Relaxed structures: Fm-3m Cu(111) on P42/m La2Pd2O5(100)

14 cells of Cu(111) on 2 of La2Pd2O5(100), with [2-31] along [010]; the film is strained by +0.0% and −3.0% in the plane and +1.1% along its normal. The learned potential PET-MAD placed the film on the substrate, for up to three pairs of terminations. DFT then relaxed up to 6 Å on each side of the interface, with the rest of the substrate held and the rest of the film rigid, and the same atoms of each slab alone.

The interface (Cu84La32O80Pd32), relaxed in r2SCAN+rVV10:
228
Lattice="0 6.6778 0 -11.2216 0 0 0 0 51.84" pbc="T T F"
O -7.139 0.408 6.73
O -1.528 0.408 6.73
La -5.772 1.923 7.435
La -0.161 1.923 7.435
O -6.981 3.913 8.005
O -1.371 3.913 8.005
O -9.805 3.99 7.954
O -4.194 3.99 7.954
La -8.243 5.958 8.261
La -2.632 5.958 8.261
Pd -8.46 2.702 8.721
Pd -2.849 2.702 8.721
O -9.842 1.311 9.25
O -4.231 1.311 9.25
Pd -11.174 4.626 9.288
Pd -5.563 4.626 9.288
O -7.08 1.349 9.377
O -1.47 1.349 9.377
O -7.036 5.35 10.521
O -1.426 5.35 10.521
Pd -5.613 2.057 10.599
Pd -0.002 2.057 10.599
O -9.751 5.348 10.558
O -4.14 5.348 10.558
Pd -8.397 3.996 11.212
Pd -2.786 3.996 11.212
La -8.425 0.708 11.507
La -2.814 0.708 11.507
O -9.839 2.719 11.931
O -4.229 2.719 11.931
O -6.96 2.724 11.951
O -1.349 2.724 11.951
La -5.611 4.918 12.554
La 0 4.918 12.554
O -9.819 0 13.267
O -7.013 0 13.267
O -4.208 0 13.267
O -1.403 0 13.267
La -5.611 1.76 13.98
La 0 1.76 13.98
O -9.862 3.973 14.605
O -6.971 3.973 14.605
O -4.251 3.973 14.605
O -1.36 3.973 14.605
La -8.416 5.965 15.027
La -2.805 5.965 15.027
Pd -8.416 2.705 15.331
Pd -2.805 2.705 15.331
O -9.776 1.339 15.972
O -7.056 1.339 15.972
O -4.165 1.339 15.972
O -1.445 1.339 15.972
Pd -5.611 4.614 15.972
Pd 0 4.614 15.972
Pd -5.611 2.064 17.24
Pd 0 2.064 17.24
O -9.776 5.339 17.24
O -7.056 5.339 17.24
O -4.165 5.339 17.24
O -1.445 5.339 17.24
Pd -8.416 3.973 17.88
Pd -2.805 3.973 17.88
La -8.416 0.713 18.185
La -2.805 0.713 18.185
O -9.862 2.705 18.606
O -6.971 2.705 18.606
O -4.251 2.705 18.606
O -1.36 2.705 18.606
La -5.611 4.918 19.232
La 0 4.918 19.232
O -9.819 0 19.945
O -7.013 0 19.945
O -4.208 0 19.945
O -1.403 0 19.945
La -5.611 1.76 20.658
La 0 1.76 20.658
O -9.862 3.973 21.283
O -6.971 3.973 21.283
O -4.251 3.973 21.283
O -1.36 3.973 21.283
La -8.416 5.965 21.704
La -2.805 5.965 21.704
Pd -8.416 2.705 22.009
Pd -2.805 2.705 22.009
O -9.776 1.339 22.649
O -7.056 1.339 22.649
O -4.165 1.339 22.649
O -1.445 1.339 22.649
Pd -5.611 4.614 22.65
Pd 0 4.614 22.65
Pd -5.611 2.064 23.918
Pd 0 2.064 23.918
O -9.776 5.339 23.918
O -7.056 5.339 23.918
O -4.165 5.339 23.918
O -1.445 5.339 23.918
Pd -8.416 3.973 24.558
Pd -2.805 3.973 24.558
La -8.416 0.713 24.863
La -2.805 0.713 24.863
O -9.862 2.705 25.284
O -6.971 2.705 25.284
O -4.251 2.705 25.284
O -1.36 2.705 25.284
La -5.611 4.918 25.91
La 0 4.918 25.91
O -9.819 0 26.622
O -7.013 0 26.622
O -4.208 0 26.622
O -1.403 0 26.622
La -5.611 1.76 27.335
La 0 1.76 27.335
O -9.878 3.962 27.949
O -6.975 3.963 27.96
O -4.263 3.974 27.958
O -1.374 3.969 27.959
La -8.417 5.97 28.374
La -2.798 5.988 28.392
Pd -8.429 2.684 28.672
Pd -2.82 2.697 28.679
O -9.764 1.301 29.329
O -7.098 1.303 29.318
O -4.157 1.321 29.339
O -1.488 1.311 29.305
Pd -0.008 4.647 29.298
Pd -5.614 4.657 29.3
Pd -5.647 2.041 30.535
Pd -0.036 2.011 30.531
O -9.775 5.387 30.541
O -7.046 5.409 30.616
O -4.154 5.41 30.563
O -1.412 5.412 30.636
Pd -8.412 3.993 31.144
Pd -2.791 4.019 31.157
La -8.495 0.734 31.607
La -2.965 0.758 31.676
O -9.837 2.678 31.821
O -4.24 2.748 31.812
O -1.429 2.668 31.834
O -7.038 2.684 31.852
La -11.15 4.577 32.389
La -5.579 4.638 32.39
O -4.528 6.666 33.301
O -9.432 6.09 33.365
Cu -5.816 0.762 34.708
Cu -7.402 2.696 34.836
Cu -9.005 4.611 34.843
Cu -8.208 0.324 34.856
Cu -3.391 1.266 34.912
Cu -1.019 1.757 34.872
Cu -9.832 2.278 34.926
Cu -2.602 3.651 34.88
Cu -1.769 6.027 34.926
Cu -10.653 6.577 34.879
Cu -5.001 3.151 35.035
Cu -4.162 5.536 34.953
Cu -0.232 4.103 35.15
Cu -6.624 5.042 35.117
Cu -7.142 1.275 36.869
Cu -8.761 3.236 36.937
Cu -0.733 0.341 36.967
Cu -9.559 0.823 36.968
Cu -4.752 1.732 36.993
Cu -2.36 2.249 36.965
Cu -3.958 4.175 37
Cu -10.357 5.14 37.026
Cu -7.983 5.609 37.023
Cu -5.546 6.08 37.018
Cu -3.147 6.547 37.01
Cu -11.163 2.692 37.05
Cu -6.363 3.65 37.058
Cu -1.577 4.644 37.053
Cu -8.527 1.809 39.008
Cu -4.521 0.368 39.084
Cu -2.112 0.847 39.05
Cu -10.931 1.313 39.076
Cu -6.133 2.256 39.053
Cu -3.729 2.757 39.053
Cu -1.325 3.221 39.066
Cu -10.134 3.708 39.068
Cu -7.739 4.185 39.066
Cu -5.332 4.661 39.077
Cu -2.928 5.14 39.084
Cu -0.519 5.62 39.074
Cu -9.331 6.103 39.082
Cu -6.93 6.58 39.056
Cu -8.291 0.398 41.139
Cu -5.886 0.875 41.139
Cu -3.482 1.352 41.139
Cu -1.077 1.829 41.139
Cu -9.894 2.306 41.139
Cu -7.489 2.783 41.139
Cu -5.085 3.26 41.139
Cu -2.68 3.737 41.139
Cu -0.276 4.214 41.139
Cu -9.092 4.691 41.139
Cu -6.688 5.168 41.139
Cu -4.283 5.644 41.139
Cu -1.879 6.121 41.139
Cu -10.696 6.598 41.139
Cu -0.817 0.421 43.188
Cu -9.634 0.898 43.188
Cu -7.229 1.375 43.188
Cu -4.824 1.852 43.188
Cu -2.42 2.329 43.188
Cu -0.015 2.806 43.188
Cu -8.832 3.283 43.188
Cu -6.428 3.76 43.188
Cu -4.023 4.237 43.188
Cu -1.618 4.714 43.188
Cu -10.435 5.191 43.188
Cu -8.031 5.668 43.188
Cu -5.626 6.145 43.188
Cu -3.221 6.622 43.188
Cu -4.57 0.438 45.238
Cu -2.165 0.915 45.238
Cu -10.982 1.392 45.238
Cu -8.577 1.869 45.238
Cu -6.173 2.346 45.238
Cu -3.768 2.823 45.238
Cu -1.363 3.3 45.238
Cu -10.18 3.777 45.238
Cu -7.776 4.254 45.238
Cu -5.371 4.731 45.238
Cu -2.966 5.208 45.238
Cu -0.562 5.685 45.238
Cu -9.379 6.162 45.238
Cu -6.974 6.639 45.238

The strained slab of Fm-3m Cu(111) alone (Cu84), relaxed in r2SCAN+rVV10:
84
Lattice="0 6.6778 0 -11.2216 0 0 0 0 24" pbc="T T F"
Cu -8.21 0.322 6.83
Cu -5.806 0.799 6.83
Cu -3.401 1.275 6.829
Cu -0.997 1.752 6.829
Cu -9.813 2.229 6.83
Cu -7.409 2.707 6.829
Cu -5.004 3.183 6.829
Cu -2.6 3.66 6.83
Cu -0.195 4.137 6.83
Cu -9.012 4.615 6.83
Cu -6.607 5.091 6.83
Cu -4.203 5.567 6.829
Cu -1.798 6.045 6.83
Cu -10.615 6.522 6.83
Cu -0.75 0.348 8.891
Cu -9.567 0.826 8.892
Cu -7.162 1.303 8.892
Cu -4.757 1.78 8.892
Cu -2.353 2.256 8.892
Cu -11.17 2.733 8.892
Cu -8.766 3.211 8.892
Cu -6.361 3.688 8.891
Cu -3.956 4.165 8.892
Cu -1.552 4.641 8.892
Cu -10.369 5.118 8.893
Cu -7.964 5.596 8.892
Cu -5.559 6.073 8.892
Cu -3.155 6.549 8.892
Cu -4.523 0.376 10.957
Cu -2.119 0.854 10.957
Cu -10.935 1.33 10.957
Cu -8.531 1.807 10.957
Cu -6.126 2.285 10.957
Cu -3.721 2.761 10.957
Cu -1.317 3.238 10.957
Cu -10.134 3.715 10.957
Cu -7.729 4.192 10.957
Cu -5.325 4.669 10.957
Cu -2.92 5.146 10.957
Cu -0.515 5.623 10.957
Cu -9.332 6.1 10.958
Cu -6.928 6.578 10.957
Cu -8.285 0.404 13.027
Cu -5.88 0.881 13.027
Cu -3.475 1.358 13.027
Cu -1.071 1.835 13.027
Cu -9.888 2.312 13.027
Cu -7.483 2.789 13.027
Cu -5.079 3.266 13.027
Cu -2.674 3.743 13.027
Cu -0.269 4.22 13.027
Cu -9.086 4.697 13.027
Cu -6.682 5.174 13.027
Cu -4.277 5.651 13.027
Cu -1.872 6.128 13.027
Cu -10.689 6.605 13.027
Cu -0.81 0.427 15.077
Cu -9.627 0.904 15.077
Cu -7.223 1.381 15.077
Cu -4.818 1.858 15.077
Cu -2.414 2.335 15.077
Cu -0.009 2.812 15.077
Cu -8.826 3.289 15.077
Cu -6.421 3.766 15.077
Cu -4.017 4.243 15.077
Cu -1.612 4.72 15.077
Cu -10.429 5.197 15.077
Cu -8.024 5.674 15.077
Cu -5.62 6.151 15.077
Cu -3.215 6.628 15.077
Cu -4.563 0.444 17.126
Cu -2.159 0.921 17.126
Cu -10.976 1.398 17.126
Cu -8.571 1.875 17.126
Cu -6.166 2.352 17.126
Cu -3.762 2.829 17.126
Cu -1.357 3.306 17.126
Cu -10.174 3.783 17.126
Cu -7.769 4.26 17.126
Cu -5.365 4.737 17.126
Cu -2.96 5.214 17.126
Cu -0.556 5.691 17.126
Cu -9.373 6.168 17.126
Cu -6.968 6.645 17.126
